Relaxed point defects in In2O3 (Ia-3)

Each is one defect in a periodic cell, named by the atoms that it adds and removes. Nearby atoms may have rearranged, and its site needn't be the most stable one. Unless it was free, the lattice is the bulk crystal's, which may come from another functional.

One interstitial Te atom (In32O48Te, charge -2), loosely relaxed in r2SCAN:
81
Lattice="0 0 -10.1577 0 10.1577 0 10.1577 0 0" pbc="T T T"
In 2.552 2.871 -10.119
In 0.009 5.068 -10.14
In 5.009 5.075 -10.142
In 7.508 7.096 -10.132
In 2.569 7.972 -10.119
O 3.714 1.318 -9.173
O 6.435 3.768 -9.231
O 1.416 6.444 -9.18
O 8.515 8.575 -9.075
Te 0.311 0.68 -8.968
O 6.472 0.947 -8.779
O 1.037 3.744 -8.758
O 5.996 6.437 -8.785
O 4.182 8.724 -8.811
O 8.89 2.227 -8.736
O 3.75 4.086 -8.695
O 8.809 5.924 -8.722
O 1.469 9.029 -8.525
In 5.134 2.522 -7.979
In 10.101 7.544 -7.916
In 3.01 0.018 -7.554
In 8.02 0.061 -7.607
In 7.278 5.012 -7.612
In 2.241 5.125 -7.619
In 5.147 7.633 -7.262
In 0.033 2.716 -7.114
O 3.782 6.066 -6.502
O 6.477 9.224 -6.511
O 1.488 0.965 -6.372
O 4.198 1.464 -6.408
O 6.083 3.646 -6.418
O 8.822 4.21 -6.392
O 1.002 6.508 -6.397
O 9.223 8.696 -6.348
O 8.789 1.382 -6.003
O 1.499 3.794 -5.988
O 6.542 6.424 -6.047
O 3.732 8.813 -6.034
In 0.045 0.001 -5.077
In 5.122 0.019 -5.109
In 5.113 5.09 -5.079
In 2.594 7.287 -5.09
In 7.649 7.967 -5.077
In 2.582 2.204 -5.035
In 7.659 2.913 -5.042
In 0.049 5.106 -5.038
O 6.495 1.386 -4.153
O 3.678 3.764 -4.101
O 8.755 6.428 -4.102
O 1.475 8.806 -4.121
O 0.962 1.43 -3.785
O 6.056 8.728 -3.773
O 3.796 0.96 -3.68
O 9.243 3.676 -3.731
O 6.441 4.122 -3.65
O 1.402 6.04 -3.664
O 4.14 6.508 -3.734
O 8.864 9.201 -3.587
In 0.072 7.555 -2.955
In 5.056 2.571 -2.885
In 7.192 0.052 -2.655
In 2.258 0.006 -2.562
In 7.984 5.108 -2.556
In 2.907 5.092 -2.51
In 0.093 2.57 -2.209
In 5.098 7.628 -2.204
O 8.722 1.106 -1.586
O 5.991 1.424 -1.378
O 1.348 4.204 -1.391
O 6.38 6.014 -1.447
O 1.069 8.643 -1.392
O 3.789 9.174 -1.418
O 1.707 1.523 -1.266
O 4.113 3.672 -1.332
O 9.196 6.59 -1.314
O 8.742 3.815 -1.042
O 3.657 6.439 -0.954
O 6.612 8.828 -1.002
In 9.364 9.41 -0.745
In 7.539 2.317 -0.131
In 5.131 10.133 0

One interstitial Te atom (In32O48Te), loosely relaxed in r2SCAN:
81
Lattice="0 0 -10.1577 0 10.1577 0 10.1577 0 0" pbc="T T T"
In 7.575 7.245 -10.148
In 5.09 10.134 -10.137
O 6.33 3.566 -9.45
O 3.628 1.316 -9.218
O 1.453 6.453 -9.195
O 8.779 8.784 -9.183
O 5.841 6.536 -9
O 0.981 3.655 -8.863
O 8.845 5.941 -8.879
O 9.189 1.417 -8.83
O 3.717 4.079 -8.759
O 4.099 8.764 -8.797
O 1.383 9.257 -8.766
O 6.44 0.946 -8.721
In 4.988 2.473 -7.994
In 7.413 4.382 -7.977
In 0.122 7.728 -7.975
In 2.901 0 -7.601
In 2.211 5.08 -7.641
In 7.998 10.152 -7.582
In 0.116 2.453 -7.311
In 5.074 7.636 -7.299
Te 7.774 6.6 -6.876
O 8.905 3.851 -6.605
O 1.401 0.986 -6.487
O 6.045 3.563 -6.472
O 3.766 6.038 -6.541
O 1.019 6.543 -6.464
O 4.082 1.44 -6.409
O 9.368 8.896 -6.394
O 6.437 9.311 -6.401
O 1.439 3.792 -6.062
O 8.751 1.301 -6.001
O 3.66 8.825 -6.048
O 6.211 6.754 -5.501
In 10.074 5.162 -5.179
In 5.04 0.052 -5.055
In 2.536 2.256 -5.081
In 7.641 2.834 -5.078
In 5.05 5.038 -5.11
In 2.552 7.285 -5.086
In 0.069 0.064 -5.03
In 7.634 8.3 -4.816
O 6.503 1.367 -4.074
O 3.658 3.757 -4.125
O 1.467 8.842 -4.073
O 8.708 6.554 -4.034
O 9.182 3.731 -3.788
O 0.994 1.49 -3.729
O 6.428 4.11 -3.706
O 1.293 6.055 -3.718
O 4.062 6.511 -3.742
O 3.726 1.023 -3.643
O 5.978 8.884 -3.613
O 8.887 9.326 -3.512
In 5.089 2.574 -2.884
In 0.037 7.628 -2.856
In 2.834 5.101 -2.607
In 7.951 5.126 -2.57
In 2.218 0.028 -2.523
In 7.238 0.057 -2.463
In 10.136 2.587 -2.232
In 5.054 7.612 -2.204
O 1.332 4.114 -1.478
O 6.387 6.051 -1.493
O 8.838 0.988 -1.44
O 4.058 3.666 -1.385
O 3.752 9.206 -1.416
O 6.003 1.424 -1.331
O 9.188 6.525 -1.341
O 0.99 8.748 -1.329
O 1.404 1.357 -0.99
O 8.712 3.741 -0.985
O 3.561 6.435 -1.043
O 6.52 8.822 -0.931
In 7.639 2.106 -0.072
In 0.063 5.106 -0.078
In 4.966 5.117 -0.072
In 2.525 2.874 -0.031
In 2.565 7.986 -0.01
In 0.001 10.157 -0.023

One interstitial Te atom (In32O48Te, charge +2), loosely relaxed in r2SCAN:
81
Lattice="0 0 -10.1577 0 10.1577 0 10.1577 0 0" pbc="T T T"
In 5.131 0.019 -10.148
In 2.619 2.993 -10.129
In 0.016 5.13 -10.144
In 5.071 5.073 -10.143
In 2.611 7.927 -10.132
In 7.493 7.154 -10.022
Te 0.686 0.684 -9.483
O 3.697 1.362 -9.194
O 6.51 3.759 -9.192
O 1.42 6.453 -9.17
O 8.626 8.73 -9.061
O 0.972 3.696 -8.802
O 5.983 6.452 -8.752
O 4.166 8.753 -8.811
O 6.454 0.991 -8.744
O 9.1 1.579 -8.735
O 3.762 4.136 -8.694
O 8.801 6.005 -8.704
O 1.43 9.097 -8.585
In 5.109 2.556 -7.951
In 10.11 7.578 -7.897
In 7.929 0.031 -7.553
In 2.212 5.108 -7.606
In 7.268 5.055 -7.574
In 2.993 0.035 -7.547
In 0.035 2.618 -7.172
In 5.099 7.629 -7.236
O 1.362 0.971 -6.469
O 8.826 4.131 -6.47
O 3.758 6.06 -6.497
O 6.428 9.198 -6.468
O 4.136 1.468 -6.403
O 6.06 3.665 -6.405
O 0.971 6.508 -6.403
O 9.184 8.753 -6.335
O 8.754 1.352 -6
O 1.469 3.761 -6.028
O 6.531 6.431 -6.019
O 3.693 8.826 -6.032
In 5.074 0.02 -5.093
In 2.557 2.212 -5.056
In 7.63 2.925 -5.065
In 0.021 5.07 -5.09
In 5.094 5.093 -5.07
In 2.589 7.268 -5.108
In 0.019 0.016 -5.034
In 7.627 7.96 -5.036
O 6.453 1.41 -4.181
O 1.459 8.801 -4.159
O 3.666 3.757 -4.103
O 8.765 6.425 -4.094
O 3.76 0.971 -3.655
O 0.993 1.419 -3.711
O 9.198 3.695 -3.736
O 1.411 5.982 -3.71
O 4.145 6.53 -3.731
O 6.069 8.765 -3.737
O 6.432 4.144 -3.632
O 8.891 9.193 -3.412
In 0.14 7.493 -3.009
In 5.056 2.588 -2.896
In 7.155 0.14 -2.67
In 2.267 10.109 -2.585
In 2.927 5.098 -2.534
In 7.961 5.128 -2.536
In 0.032 2.611 -2.236
In 5.128 7.627 -2.203
O 8.731 1.101 -1.538
O 6.006 1.459 -1.362
O 1.352 4.165 -1.41
O 6.427 6.069 -1.398
O 1.103 8.625 -1.433
O 3.829 9.183 -1.409
O 4.133 3.693 -1.338
O 9.194 6.755 -1.272
O 1.581 1.431 -1.068
O 8.755 3.828 -0.98
O 3.697 6.426 -0.965
O 6.754 8.89 -0.97
In 9.256 9.254 -0.908
In 7.58 2.266 -0.054

One interstitial Te atom (In32O48Te, charge +4), loosely relaxed in r2SCAN:
81
Lattice="0 0 -10.1577 0 10.1577 0 10.1577 0 0" pbc="T T T"
In 5.097 5.09 -10.152
In 0.024 0.007 -10.107
In 5.086 0.01 -10.144
In 7.624 2.204 -10.122
In 2.582 2.931 -10.147
In 0.019 5.1 -10.133
In 2.57 7.955 -10.125
O 3.703 1.39 -9.256
O 6.518 3.743 -9.188
O 1.442 6.429 -9.171
O 8.737 8.793 -9.229
O 0.991 3.67 -8.822
O 8.8 5.994 -8.752
O 6.053 6.517 -8.811
O 4.119 8.746 -8.813
O 6.43 0.966 -8.723
O 9.181 1.405 -8.736
O 3.754 4.138 -8.724
O 1.304 9.214 -8.533
In 10.087 7.515 -8.079
In 5.109 2.581 -7.995
In 3.029 0.107 -7.736
In 7.931 10.085 -7.673
In 2.232 5.117 -7.623
In 7.26 5.095 -7.637
In 0.044 2.586 -7.298
In 5.072 7.616 -7.291
O 1.442 1.046 -6.549
O 4.181 1.448 -6.452
O 8.81 4.088 -6.483
O 3.762 6.074 -6.497
O 9.158 8.704 -6.487
O 6.388 9.18 -6.485
O 6 3.72 -6.448
O 0.977 6.701 -6.361
O 1.432 3.798 -6.057
O 6.521 6.421 -6.048
O 3.449 8.891 -6.033
In 0.921 9.289 -5.956
O 8.858 1.286 -5.931
In 2.627 2.262 -5.159
In 5.047 0.003 -5.076
In 7.483 3.082 -5.125
In 0.019 5.131 -5.079
In 5.094 5.11 -5.072
In 7.605 7.944 -5.096
In 2.671 7.155 -4.982
O 6.517 1.368 -4.162
Te 9.161 1.029 -4.05
O 3.675 3.761 -4.119
O 8.781 6.5 -4.078
O 1.486 8.745 -4.037
O 0.881 1.326 -3.805
O 3.681 1.004 -3.679
O 9.265 3.656 -3.717
O 4.195 6.488 -3.698
O 6.09 8.759 -3.711
O 8.896 9.304 -3.744
O 6.432 4.156 -3.626
O 1.393 6.007 -3.634
In 5.069 2.563 -2.879
In 0.1 7.564 -2.824
In 2.939 5.079 -2.505
In 7.982 5.118 -2.52
In 2.245 10.142 -2.496
In 7.098 10.116 -2.386
In 5.092 7.604 -2.155
In 0.068 2.704 -1.994
O 8.821 0.923 -1.421
O 1.393 4.188 -1.363
O 6.443 6.054 -1.416
O 3.77 9.194 -1.412
O 6.034 1.457 -1.327
O 4.133 3.668 -1.341
O 9.221 6.515 -1.324
O 1.003 8.755 -1.285
O 1.427 1.377 -0.995
O 8.726 3.76 -0.927
O 3.67 6.432 -0.948
O 6.471 8.792 -0.899
In 7.609 7.248 -0.004

One interstitial Te atom (In32O48Te, charge +3, atomic moments summing to 0.8 μB), loosely relaxed in r2SCAN:
81
Lattice="0 0 -10.1577 0 10.1577 0 10.1577 0 0" pbc="T T T"
In 5.123 0.022 -10.15
In 2.633 3.016 -10.153
In 0.014 5.122 -10.141
In 5.08 5.077 -10.144
In 2.62 7.922 -10.133
In 7.485 7.148 -9.993
Te 0.67 0.669 -9.493
O 3.639 1.348 -9.2
O 6.509 3.761 -9.185
O 1.417 6.449 -9.167
O 8.705 8.78 -9.103
O 0.964 3.638 -8.815
O 4.165 8.753 -8.806
O 6.45 0.996 -8.747
O 9.127 1.54 -8.743
O 3.76 4.134 -8.701
O 8.803 6.019 -8.701
O 5.976 6.453 -8.741
O 1.422 9.125 -8.623
In 5.097 2.56 -7.948
In 10.121 7.576 -7.891
In 2.216 5.096 -7.603
In 7.257 5.06 -7.569
In 3.017 0.01 -7.531
In 7.924 0.03 -7.545
In 5.096 7.621 -7.224
In 0.011 2.633 -7.147
O 1.348 0.963 -6.525
O 8.819 4.147 -6.469
O 3.758 6.053 -6.5
O 6.428 9.193 -6.467
O 4.135 1.463 -6.404
O 6.054 3.663 -6.405
O 0.979 6.508 -6.402
O 9.181 8.757 -6.345
O 8.754 1.357 -6
O 1.464 3.759 -6.029
O 6.532 6.431 -6.013
O 3.695 8.819 -6.016
In 5.079 0.02 -5.085
In 2.561 2.215 -5.067
In 7.623 2.94 -5.069
In 0.021 5.078 -5.086
In 5.092 5.091 -5.073
In 2.595 7.257 -5.103
In 0.023 0.013 -5.041
In 7.625 7.956 -5.032
O 6.454 1.422 -4.189
O 3.664 3.758 -4.111
O 8.775 6.435 -4.086
O 1.463 8.802 -4.143
O 3.762 0.978 -3.655
O 0.997 1.416 -3.713
O 9.195 3.697 -3.736
O 1.422 5.975 -3.71
O 4.151 6.531 -3.732
O 6.077 8.775 -3.727
O 6.432 4.15 -3.632
O 8.888 9.198 -3.395
In 0.171 7.484 -3.015
In 5.06 2.594 -2.907
In 7.148 0.17 -2.679
In 2.273 10.12 -2.587
In 2.94 5.095 -2.542
In 7.956 5.131 -2.539
In 0.031 2.619 -2.24
In 5.132 7.624 -2.208
O 8.78 1.061 -1.46
O 6.02 1.462 -1.362
O 1.358 4.164 -1.41
O 6.437 6.077 -1.389
O 1.061 8.704 -1.383
O 3.818 9.18 -1.406
O 4.148 3.694 -1.344
O 9.198 6.768 -1.276
O 1.54 1.421 -1.037
O 8.758 3.818 -0.982
O 3.698 6.427 -0.97
O 6.769 8.887 -0.965
In 9.172 9.171 -0.993
In 7.576 2.272 -0.043
